Relaxed structures from a DFT study of these cases:
- W on Ga's site with added H near the interface of amorphous Al2O3 on amorphous InGaZnO4
- W on Ga's site near the interface of amorphous Al2O3 on amorphous InGaZnO4

They can include metastable forms and reference structures, such as a clean host or a free molecule. Learned potentials proposed many of the starting structures, and made any amorphous part.

A periodic cell (Al52Ga19HIn20O158WZn20, charge +3, net moment 1 μB), relaxed in r2SCAN:
271
Lattice="11 0 0 0 11 0 0 0 25.6374" pbc="T T T"
Ga 8.298 3.733 0.336
O 7.593 9.453 0.277
O 0.276 9.908 0.282
Zn 6.99 0.261 0.503
In 2.589 3.922 0.521
Zn 3.557 0.546 0.555
O 5.673 7.252 0.8
Ga 5.707 5.318 1.049
O 8.964 5.299 1.144
In 10.936 6.098 1.136
In 9.431 9.02 1.107
O 5.906 3.217 1.171
In 3.499 7.447 1.171
O 1.35 7.701 1.207
O 3.863 5.343 1.398
O 3.385 9.807 1.448
O 3.178 2.149 1.622
O 9.101 2.603 1.605
Zn 0.005 2.863 1.672
O 0.501 0.946 1.791
Zn 1.526 9.646 1.829
O 5.982 0.251 2.237
O 0.952 4.456 2.209
Ga 5.879 2.062 2.523
O 9.779 7.466 2.622
O 8.953 10.471 2.583
O 6.391 5.526 2.85
Zn 8.508 5.778 3.01
Ga 10.517 0.221 3.139
In 4.534 9.927 3.159
O 4.091 7.813 3.261
Ga 2.953 1.866 3.397
Zn 8.905 2.793 3.5
O 0.596 9.674 3.59
O 7.194 2.003 3.837
O 4.685 2.536 3.895
Zn 4.994 4.569 3.852
Ga 1.477 4.774 3.958
O 1.302 6.664 3.964
Ga 10.968 7.905 3.977
In 6.04 7.307 4.089
O 3.158 0.186 4.155
In 7.539 10.852 4.15
O 1.726 2.806 4.309
O 9.35 4.463 4.279
O 6.107 9.374 4.381
O 10.1 1.353 4.533
O 3.281 4.991 4.603
Zn 3.056 7.057 4.79
O 7.861 6.788 4.974
Zn 1.839 10.199 5.067
Ga 5.904 2.29 5.462
O 6.18 4.153 5.483
Zn 0.216 2.691 5.61
O 8.733 9.896 5.618
O 0.89 4.574 5.833
O 4.862 6.788 5.82
O 10.738 7.939 5.832
In 8.195 4.849 5.927
O 7.041 0.979 6.09
O 2.459 8.613 6.12
In 2.873 3.759 6.301
In 9.776 0.401 6.529
O 4.372 2.179 6.619
Zn 0.078 6.05 6.583
In 8.626 8.046 6.565
O 0.708 10.495 6.657
Zn 3.061 0.737 7.117
Zn 5.587 5.209 7.062
O 1.69 2.199 7.166
O 9.924 2.462 7.151
O 9.305 6.11 7.294
In 4.699 8.181 7.273
O 4.545 10.329 7.336
W 0.991 8.637 7.453
O 6.893 8.62 7.731
In 6.743 10.743 7.713
O 1.421 6.937 7.798
O 7.394 4.295 7.858
O 4.021 4.358 7.995
O 10.24 8.617 8.303
O 8.732 0.272 8.398
In 8.192 2.474 8.523
Ga 4.588 2.604 8.571
O 5.545 6.407 8.607
H 0.547 0.309 8.652
O 6.187 1.707 8.728
In 0.444 2.924 8.754
O 1.758 9.427 8.886
Zn 8.635 5.361 8.989
O 3.49 0.957 9.209
O 4.198 8.504 9.338
Ga 4.385 10.325 9.254
O 0.413 0.788 9.492
O 9.643 3.743 9.637
Ga 4.565 5.33 9.791
In 6.392 7.978 9.866
O 6.145 10.258 9.911
O 1.727 3.911 10.011
Ga 10.055 7.848 10.037
O 8.399 6.96 10.119
Zn 2.357 7.996 10.229
O 4.606 3.474 10.305
In 9.512 0.14 10.401
Zn 2.083 0.132 10.49
O 8.099 1.695 10.606
O 0.586 7.051 10.584
Zn 6.252 1.193 10.658
O 3.258 6.321 10.74
Ga 2.985 3.107 11.168
O 5.843 6.17 11.249
O 9.745 9.274 11.2
O 2.856 9.62 11.527
In 1.181 5.312 11.624
In 9.265 2.987 11.723
O 2.3 1.539 11.756
Zn 7.752 6.328 11.981
Ga 4.409 7.049 12.069
O 10.216 0.962 12.225
O 5.595 8.546 12.226
O 5.235 1.162 12.257
O 0.112 3.543 12.373
O 2.859 4.3 12.55
O 8.284 4.623 12.498
Zn 4.884 10.314 12.498
Ga 0.904 1.363 12.913
Ga 9.777 8.981 13.047
O 8.231 7.873 13.154
Ga 2.194 9.174 13.239
O 3.254 7.461 13.381
O 0.497 8.324 13.415
O 0.354 5.658 13.575
Ga 6.081 1.922 13.689
O 7.936 2.174 13.735
O 1.489 10.838 13.833
O 5.924 3.764 13.869
Zn 4.081 4.282 13.927
Ga 6.652 8.54 13.851
Al 7.746 4.107 14.095
O 6.303 10.316 14.14
Al 10.986 4.023 14.159
O 0.453 2.237 14.453
O 9.482 10.036 14.525
Al 0.561 7.006 14.609
In 9.407 1.128 14.886
O 9.362 3.865 14.979
O 7.407 5.661 15.017
O 3.078 9.305 14.997
O 4.113 5.774 15.308
Al 3.603 7.584 15.266
O 5.686 7.688 15.257
O 5.409 1.516 15.412
O 3.164 3.454 15.628
O 1.948 6.809 15.623
O 10.157 7.307 15.613
Al 1.921 10.523 15.577
Al 5.796 5.83 15.849
Al 6.24 10.99 15.769
O 0.781 4.282 15.867
Al 2.444 5.104 16.047
Al 9.789 9.062 16.032
Al 1.245 2.517 16.119
Al 8.597 6.553 16.059
O 7.896 0.362 16.301
O 2.22 1.087 16.266
O 8.132 8.33 16.308
O 0.428 9.775 16.323
Al 4.623 2.797 16.419
O 10.452 1.951 16.668
O 5.709 4.197 16.734
Al 9.607 3.582 16.795
O 5.503 9.808 16.826
Al 6.492 8.294 16.977
O 8.856 5.216 17.226
O 7.96 2.881 17.342
O 3.892 7.726 17.259
O 6.622 6.463 17.392
O 2.704 10.243 17.641
Al 7.186 4.438 17.682
O 2.476 5.264 17.808
Al 7.872 1.208 17.862
O 4.259 2.024 17.926
Al 4.141 9.363 17.855
O 1.519 2.678 18.024
Al 0.952 9.666 18.038
Al 2.603 1.121 18.133
Al 2.693 6.931 18.332
O 10.287 3.608 18.531
O 1.348 8.031 18.521
O 10.158 9.175 18.527
O 6.427 0.583 18.647
Al 10.843 1.859 18.671
Al 1.138 4.378 18.683
O 6.729 8.566 18.741
O 0.859 0.282 18.809
O 9.283 0.896 18.85
O 0.105 5.83 18.873
Al 9.439 5.146 19.243
Al 7.186 6.866 19.21
Al 10.688 7.524 19.272
O 7.431 4.847 19.377
O 8.929 6.924 19.351
Al 5.083 1.59 19.481
O 4.511 9.398 19.639
Al 9.446 10.343 19.672
Al 6.342 10.028 19.819
O 3.31 0.959 19.869
O 3.413 6.792 19.942
O 0.443 1.975 20.438
O 1.868 4.297 20.356
O 5.912 6.466 20.392
O 5.97 2.873 20.453
O 7.961 10.217 20.525
Al 0.952 0.245 20.71
Al 6.127 4.693 20.825
Al 4.795 7.827 20.765
O 5.536 0.426 20.884
O 2.064 9.81 20.862
Al 3.735 10.557 20.932
O 9.767 4.783 20.953
O 0.111 7.538 21
Al 2.926 5.538 21.085
O 10.435 10.392 21.082
Al 1.284 3.046 21.49
O 6.148 8.855 21.483
O 4.36 4.65 21.669
Al 6.591 1.721 21.823
Al 0.034 5.851 21.832
Al 1.655 8.221 21.795
O 3.582 8.221 22.061
O 1.79 6.312 22.188
Al 7.574 9.651 22.15
O 8.27 2.39 22.251
O 7.187 4.908 22.319
Al 8.882 4.251 22.407
O 0.968 0.532 22.518
O 2.685 2.507 22.511
O 0.397 3.994 22.652
O 3.842 10.961 22.746
Al 4.13 3.428 22.935
Al 10.599 10.271 22.874
O 6.967 0.136 23.01
O 9.041 9.105 23.004
O 5.616 2.483 23.122
O 9.758 5.984 23.104
Al 2.446 0.891 23.285
O 0.76 8.902 23.302
Al 6.582 5.785 23.735
O 5.017 6.447 23.746
Al 4.109 7.9 23.696
Al 5.328 10.817 23.706
Al 9.247 7.498 23.789
Al 8.735 1.765 23.858
O 9.999 0.547 24.206
O 9.322 3.567 24.237
O 7.56 7.19 24.255
O 5.33 9.135 24.289
Al 0.114 3.918 24.352
O 4.062 3.497 24.711
O 2.79 7.999 24.829
O 2.116 0.53 24.933
Al 5.722 2.667 25
Al 1.029 8.4 25.033
O 6.704 4.633 25.119
O 5.211 0.834 25.175
O 7.516 1.972 25.156
O 1.02 5.129 25.233
O 10.264 7.655 25.251
Al 6.516 8.231 25.259
O 0.589 2.569 25.39
Al 0.435 0.732 25.517

A periodic cell (Al52Ga19HIn20O158WZn20, charge +4), relaxed in r2SCAN:
271
Lattice="11 0 0 0 11 0 0 0 25.6374" pbc="T T T"
Ga 8.308 3.709 0.318
O 7.578 9.413 0.303
O 0.263 9.866 0.276
Zn 6.996 0.233 0.467
Zn 3.548 0.539 0.538
In 2.59 3.87 0.513
O 5.664 7.213 0.814
Ga 5.725 5.28 1.046
In 10.921 6.059 1.144
In 9.423 8.975 1.1
O 5.908 3.177 1.162
O 8.963 5.238 1.219
In 3.481 7.357 1.168
O 1.346 7.655 1.211
O 3.876 5.265 1.438
O 3.377 9.8 1.435
O 9.109 2.534 1.558
O 3.13 2.098 1.655
Zn 0.014 2.833 1.651
O 0.493 0.916 1.768
Zn 1.525 9.6 1.791
O 6.041 0.238 2.252
O 0.953 4.411 2.25
Ga 5.917 2.046 2.525
O 9.795 7.436 2.625
O 8.968 10.367 2.657
O 6.389 5.456 2.859
In 4.623 9.809 3.034
Ga 10.518 0.2 3.114
Zn 8.539 5.761 3.095
O 4.091 7.74 3.25
Ga 2.947 1.875 3.434
Zn 8.876 2.795 3.414
O 0.626 9.672 3.557
O 4.684 2.564 3.846
Zn 4.905 4.589 3.796
O 7.213 2.018 3.88
Ga 1.493 4.806 3.965
O 1.328 6.689 3.976
Ga 10.981 7.906 3.968
In 6.051 7.197 4.119
In 7.522 10.822 4.149
O 3.322 0.143 4.231
O 6.181 9.247 4.249
O 9.417 4.378 4.313
O 1.719 2.712 4.45
O 10.079 1.306 4.501
O 3.25 4.956 4.646
Zn 3.057 7.082 4.84
O 7.9 6.688 4.976
Zn 1.811 10.208 5.028
Ga 5.878 2.377 5.397
Zn 10.805 2.992 5.439
O 6.206 4.167 5.504
O 6.315 0.646 5.814
O 0.842 4.622 5.798
O 4.841 6.75 5.828
O 10.674 7.999 5.797
Zn 4.297 0.263 5.946
O 8.488 10.057 5.931
In 8.262 4.691 6.036
O 2.449 8.69 6.11
In 2.706 3.635 6.309
O 4.21 2.12 6.529
In 9.837 0.543 6.574
Zn 0.131 6.139 6.609
In 8.637 7.995 6.556
O 0.662 10.535 6.577
O 9.252 2.646 6.706
Zn 5.536 5.111 7.116
O 1.181 2.396 7.349
O 9.347 6.073 7.302
O 4.748 10.103 7.333
In 4.719 8.006 7.395
H 1.465 1.474 7.466
W 0.989 8.781 7.483
In 6.93 10.617 7.639
O 1.429 7.06 7.768
O 6.963 8.468 7.807
O 3.934 4.236 7.936
O 7.302 4.403 7.973
O 10.255 8.67 8.318
O 8.764 0.416 8.396
Ga 4.493 2.479 8.508
O 6.169 1.658 8.576
In 8.111 2.542 8.564
O 5.42 6.365 8.638
O 1.787 9.521 8.899
Zn 8.609 5.44 9.021
Ga 4.42 10.365 9.17
O 3.541 0.955 9.261
In 0.446 2.931 9.321
O 4.196 8.553 9.404
O 9.565 3.76 9.62
O 0.314 0.908 9.687
O 6.202 10.259 9.832
Ga 4.522 5.278 9.85
In 6.371 7.998 9.937
O 1.939 4.014 10.076
Ga 10.072 7.922 10.07
O 8.418 7.021 10.159
O 4.674 3.432 10.257
Zn 2.374 8.08 10.274
Zn 1.996 0.169 10.378
In 9.554 0.236 10.484
Zn 6.212 1.17 10.586
O 8.059 1.703 10.644
O 0.61 7.126 10.594
O 3.253 6.368 10.764
Ga 3.124 3.056 11.249
O 5.835 6.199 11.244
O 9.754 9.348 11.239
In 1.323 5.402 11.648
O 2.84 9.682 11.579
O 2.257 1.544 11.722
In 9.152 3.005 11.826
Zn 7.741 6.372 12.009
Ga 4.411 7.065 12.097
O 5.181 1.197 12.198
O 10.997 3.747 12.217
O 5.577 8.585 12.185
O 10.135 1.07 12.532
O 2.996 4.333 12.529
O 8.136 4.64 12.479
Zn 4.753 10.344 12.457
Ga 0.953 1.345 12.978
O 8.193 7.913 13.144
Ga 9.768 8.978 13.079
Ga 2.176 9.184 13.27
O 3.256 7.459 13.413
O 0.488 8.314 13.421
O 0.631 5.662 13.645
Ga 5.981 1.964 13.662
O 7.833 2.212 13.726
Ga 6.61 8.592 13.833
O 5.86 3.798 13.912
O 1.444 10.83 13.896
Zn 4.029 4.335 14.031
Al 0.043 4.071 14.064
Al 7.695 4.124 14.105
O 6.214 10.355 14.104
O 0.931 2.56 14.304
O 9.462 10.004 14.555
Al 0.591 7.038 14.661
In 9.299 1.095 14.804
O 9.409 3.882 14.834
O 7.397 5.664 15.032
O 3.091 9.321 14.999
O 5.684 7.711 15.248
Al 3.618 7.606 15.304
O 5.33 1.541 15.393
O 4.096 5.802 15.381
O 10.139 7.296 15.593
Al 1.935 10.52 15.629
Al 6.167 0.017 15.741
O 3.113 3.512 15.728
O 1.947 6.877 15.721
Al 5.795 5.837 15.88
O 0.672 4.327 16.04
Al 1.341 2.564 16.065
Al 2.38 5.157 16.119
Al 8.575 6.566 16.081
Al 9.796 9.052 16.064
O 7.831 0.356 16.249
O 2.264 1.093 16.269
O 8.139 8.343 16.327
O 0.447 9.737 16.335
O 10.504 1.933 16.419
Al 4.607 2.825 16.446
Al 9.766 3.622 16.669
O 5.728 4.197 16.755
O 5.492 9.828 16.831
Al 6.499 8.324 16.977
O 8.042 2.858 17.225
O 8.892 5.195 17.185
O 3.922 7.734 17.291
O 6.654 6.491 17.377
Al 7.256 4.372 17.636
O 2.702 10.229 17.636
Al 7.888 1.209 17.801
O 4.267 2.027 17.943
O 2.498 5.27 17.867
Al 4.15 9.37 17.875
O 1.513 2.643 18.028
Al 0.955 9.639 18.049
Al 2.612 1.115 18.132
Al 2.717 6.939 18.36
O 10.294 3.558 18.484
O 10.155 9.146 18.512
O 6.458 0.603 18.648
O 1.357 8.015 18.558
Al 10.871 1.843 18.686
Al 1.135 4.358 18.665
O 6.74 8.575 18.744
O 0.864 0.256 18.817
O 9.316 0.867 18.768
O 0.099 5.8 18.871
Al 9.44 5.105 19.213
Al 7.193 6.857 19.179
O 7.447 4.804 19.336
O 8.931 6.893 19.335
Al 10.685 7.494 19.271
Al 5.1 1.585 19.482
Al 9.454 10.333 19.645
O 4.526 9.394 19.652
Al 6.36 10.036 19.811
O 3.319 0.942 19.87
O 3.434 6.789 19.967
O 0.442 1.948 20.449
O 1.866 4.278 20.354
O 5.937 6.448 20.378
O 5.979 2.862 20.462
O 7.975 10.231 20.523
Al 0.959 0.216 20.709
Al 6.146 4.677 20.801
Al 4.819 7.812 20.773
O 5.55 0.416 20.887
O 9.774 4.748 20.931
O 2.077 9.787 20.869
Al 3.744 10.543 20.931
O 0.11 7.514 21
Al 2.934 5.514 21.079
O 10.439 10.364 21.066
Al 1.29 3.028 21.485
O 6.167 8.84 21.493
O 4.37 4.635 21.673
Al 6.6 1.708 21.818
Al 0.038 5.825 21.809
Al 1.667 8.189 21.786
O 3.597 8.198 22.074
Al 7.592 9.64 22.14
O 8.28 2.372 22.249
O 1.794 6.286 22.185
O 7.196 4.885 22.31
Al 8.893 4.228 22.388
O 0.968 0.496 22.52
O 2.684 2.483 22.514
O 0.395 3.967 22.65
O 3.851 10.942 22.746
Al 4.136 3.403 22.927
Al 10.605 10.235 22.858
O 6.981 0.115 23.022
O 9.05 9.08 23.003
O 5.621 2.458 23.124
O 9.762 5.951 23.091
Al 2.447 0.862 23.277
O 0.764 8.864 23.299
Al 6.593 5.757 23.727
Al 4.11 7.871 23.705
Al 5.336 10.784 23.698
Al 8.736 1.734 23.848
O 5.03 6.424 23.783
Al 9.252 7.466 23.774
O 10.002 0.52 24.206
O 9.33 3.541 24.248
Al 0.12 3.893 24.346
O 7.571 7.158 24.264
O 5.326 9.109 24.305
O 4.065 3.462 24.713
O 2.789 7.95 24.842
O 2.112 0.491 24.926
Al 5.727 2.63 24.99
Al 1.023 8.352 25.02
O 7.515 1.944 25.145
O 6.721 4.611 25.123
O 5.212 0.8 25.18
O 1.02 5.094 25.258
O 10.26 7.607 25.251
Al 6.508 8.187 25.259
O 0.613 2.543 25.383
Al 0.428 0.698 25.495

A periodic cell (Al52Ga19HIn20O158WZn20, charge +4), relaxed in r2SCAN:
271
Lattice="11 0 0 0 11 0 0 0 25.6374" pbc="T T T"
Ga 8.307 3.708 0.315
O 7.578 9.413 0.299
O 0.262 9.866 0.272
Zn 6.995 0.233 0.464
Zn 3.548 0.539 0.535
In 2.59 3.87 0.509
O 5.664 7.213 0.811
Ga 5.725 5.28 1.043
In 10.921 6.059 1.141
In 9.422 8.975 1.097
O 5.907 3.177 1.158
O 8.963 5.238 1.215
In 3.48 7.357 1.165
O 1.345 7.655 1.207
O 3.875 5.266 1.434
O 3.377 9.8 1.432
O 9.109 2.534 1.555
Zn 0.013 2.832 1.648
O 3.129 2.098 1.652
O 0.492 0.916 1.765
Zn 1.525 9.6 1.787
O 6.04 0.239 2.248
O 0.953 4.41 2.247
Ga 5.917 2.046 2.522
O 9.795 7.435 2.622
O 8.967 10.367 2.653
O 6.389 5.456 2.856
In 4.623 9.809 3.031
Ga 10.518 0.2 3.111
Zn 8.538 5.76 3.091
O 4.09 7.74 3.247
Ga 2.947 1.875 3.432
Zn 8.877 2.794 3.411
O 0.626 9.671 3.553
O 4.684 2.563 3.843
Zn 4.905 4.588 3.794
O 7.213 2.018 3.877
Ga 1.493 4.806 3.962
O 1.328 6.689 3.972
Ga 10.981 7.905 3.964
In 6.051 7.197 4.116
In 7.522 10.822 4.146
O 3.322 0.143 4.228
O 6.181 9.247 4.244
O 9.416 4.378 4.309
O 1.718 2.712 4.447
O 10.079 1.305 4.497
O 3.25 4.956 4.643
Zn 3.057 7.081 4.837
O 7.9 6.688 4.972
Zn 1.811 10.207 5.024
Ga 5.878 2.376 5.394
Zn 10.806 2.991 5.437
O 6.206 4.167 5.5
O 6.314 0.645 5.811
O 0.842 4.622 5.795
O 4.841 6.75 5.824
O 10.674 7.999 5.793
Zn 4.296 0.264 5.943
O 8.488 10.057 5.927
In 8.262 4.691 6.032
O 2.449 8.689 6.107
In 2.707 3.636 6.307
O 4.21 2.12 6.526
In 9.837 0.542 6.571
Zn 0.131 6.139 6.606
In 8.636 7.995 6.553
O 0.662 10.534 6.573
O 9.253 2.646 6.703
Zn 5.536 5.111 7.113
O 1.182 2.398 7.347
O 9.346 6.073 7.298
O 4.747 10.104 7.33
In 4.718 8.006 7.392
H 1.467 1.476 7.463
W 0.988 8.78 7.48
In 6.929 10.617 7.636
O 1.429 7.059 7.764
O 6.963 8.468 7.803
O 3.935 4.237 7.934
O 7.302 4.403 7.969
O 10.255 8.669 8.314
O 8.764 0.416 8.393
Ga 4.493 2.479 8.505
O 6.169 1.658 8.573
In 8.111 2.541 8.56
O 5.419 6.365 8.634
O 1.786 9.521 8.896
Zn 8.609 5.44 9.017
Ga 4.419 10.365 9.167
O 3.54 0.955 9.257
In 0.446 2.931 9.319
O 4.195 8.553 9.4
O 9.565 3.76 9.617
O 0.314 0.908 9.684
Ga 4.52 5.278 9.845
O 6.202 10.259 9.828
In 6.37 7.998 9.933
O 1.939 4.015 10.073
Ga 10.072 7.921 10.066
O 8.418 7.021 10.155
O 4.674 3.432 10.254
Zn 2.373 8.08 10.27
Zn 1.996 0.169 10.374
In 9.554 0.236 10.481
Zn 6.212 1.17 10.583
O 8.059 1.703 10.64
O 0.609 7.126 10.591
O 3.253 6.368 10.761
Ga 3.124 3.056 11.246
O 5.835 6.199 11.24
O 9.753 9.348 11.235
In 1.322 5.403 11.645
O 2.84 9.683 11.576
O 2.256 1.544 11.718
In 9.151 3.005 11.823
Zn 7.74 6.372 12.005
Ga 4.411 7.065 12.093
O 5.18 1.197 12.195
O 10.997 3.746 12.213
O 5.577 8.585 12.182
O 10.134 1.07 12.528
O 2.994 4.333 12.527
O 8.136 4.64 12.476
Zn 4.753 10.344 12.453
Ga 0.952 1.345 12.975
O 8.192 7.913 13.141
Ga 9.767 8.978 13.076
Ga 2.176 9.184 13.266
O 3.256 7.458 13.409
O 0.488 8.315 13.418
O 0.629 5.662 13.642
Ga 5.98 1.964 13.659
O 7.833 2.212 13.723
Ga 6.609 8.592 13.829
O 5.86 3.798 13.909
O 1.445 10.83 13.893
Zn 4.029 4.335 14.028
Al 0.042 4.071 14.06
Al 7.694 4.124 14.102
O 6.214 10.356 14.101
O 0.93 2.56 14.301
O 9.462 10.004 14.552
Al 0.59 7.038 14.657
In 9.298 1.095 14.801
O 9.409 3.882 14.831
O 7.397 5.664 15.029
O 3.09 9.321 14.996
O 5.683 7.712 15.245
Al 3.617 7.606 15.3
O 5.33 1.542 15.39
O 4.095 5.802 15.378
O 10.139 7.297 15.59
Al 1.935 10.52 15.626
Al 6.167 0.017 15.738
O 3.113 3.512 15.724
O 1.947 6.877 15.717
Al 5.794 5.838 15.877
O 0.672 4.327 16.037
Al 1.341 2.564 16.061
Al 2.379 5.157 16.116
Al 8.575 6.566 16.077
Al 9.796 9.053 16.06
O 7.83 0.356 16.246
O 2.264 1.093 16.265
O 8.139 8.344 16.323
O 0.447 9.737 16.331
O 10.504 1.934 16.416
Al 4.607 2.825 16.443
Al 9.766 3.622 16.666
O 5.728 4.197 16.752
O 5.492 9.828 16.827
Al 6.498 8.324 16.973
O 8.041 2.858 17.222
O 8.891 5.196 17.182
O 3.921 7.734 17.288
O 6.654 6.491 17.374
Al 7.256 4.372 17.633
O 2.702 10.229 17.632
Al 7.888 1.209 17.798
O 4.267 2.027 17.939
O 2.497 5.27 17.864
Al 4.15 9.37 17.872
O 1.513 2.644 18.024
Al 0.955 9.639 18.046
Al 2.612 1.116 18.128
Al 2.716 6.939 18.357
O 10.294 3.558 18.481
O 10.154 9.146 18.508
O 6.458 0.603 18.644
O 1.356 8.016 18.555
Al 10.87 1.844 18.682
Al 1.134 4.358 18.662
O 6.74 8.575 18.741
O 0.864 0.256 18.814
O 9.315 0.867 18.764
O 0.099 5.801 18.868
Al 9.439 5.106 19.21
Al 7.192 6.857 19.176
O 7.447 4.804 19.332
O 8.931 6.893 19.332
Al 10.684 7.494 19.267
Al 5.099 1.585 19.478
O 4.525 9.394 19.649
Al 9.453 10.334 19.642
Al 6.359 10.036 19.808
O 3.319 0.942 19.866
O 3.433 6.789 19.963
O 0.441 1.948 20.446
O 1.865 4.278 20.351
O 5.937 6.448 20.374
O 5.978 2.862 20.458
O 7.975 10.232 20.52
Al 0.959 0.216 20.706
Al 6.146 4.677 20.798
Al 4.819 7.812 20.77
O 5.55 0.417 20.883
O 9.774 4.748 20.928
O 2.077 9.787 20.866
Al 3.744 10.543 20.928
O 0.11 7.514 20.996
Al 2.933 5.514 21.076
O 10.438 10.364 21.062
Al 1.289 3.028 21.481
O 6.166 8.841 21.489
O 4.369 4.635 21.67
Al 6.599 1.709 21.815
Al 0.038 5.825 21.806
Al 1.667 8.189 21.782
O 3.596 8.198 22.07
Al 7.591 9.64 22.137
O 8.279 2.372 22.246
O 1.794 6.286 22.181
O 7.196 4.885 22.307
Al 8.892 4.229 22.385
O 0.967 0.496 22.517
O 2.684 2.483 22.51
O 0.395 3.967 22.646
O 3.851 10.942 22.742
Al 4.135 3.404 22.923
Al 10.605 10.235 22.854
O 6.981 0.115 23.018
O 9.05 9.08 23
O 5.621 2.458 23.12
O 9.761 5.951 23.088
Al 2.447 0.862 23.273
O 0.764 8.864 23.296
Al 6.593 5.757 23.724
Al 4.11 7.871 23.701
Al 5.335 10.784 23.695
Al 8.735 1.734 23.845
O 5.029 6.424 23.779
Al 9.252 7.466 23.77
O 10.001 0.52 24.202
O 9.33 3.54 24.245
Al 0.12 3.893 24.343
O 7.57 7.158 24.261
O 5.326 9.11 24.302
O 4.064 3.462 24.71
O 2.788 7.95 24.839
O 2.111 0.491 24.923
Al 5.726 2.63 24.987
Al 1.023 8.352 25.017
O 7.515 1.944 25.142
O 6.72 4.61 25.12
O 5.212 0.8 25.176
O 10.259 7.607 25.248
O 1.02 5.094 25.255
Al 6.508 8.187 25.256
O 0.612 2.543 25.38
Al 0.428 0.698 25.492
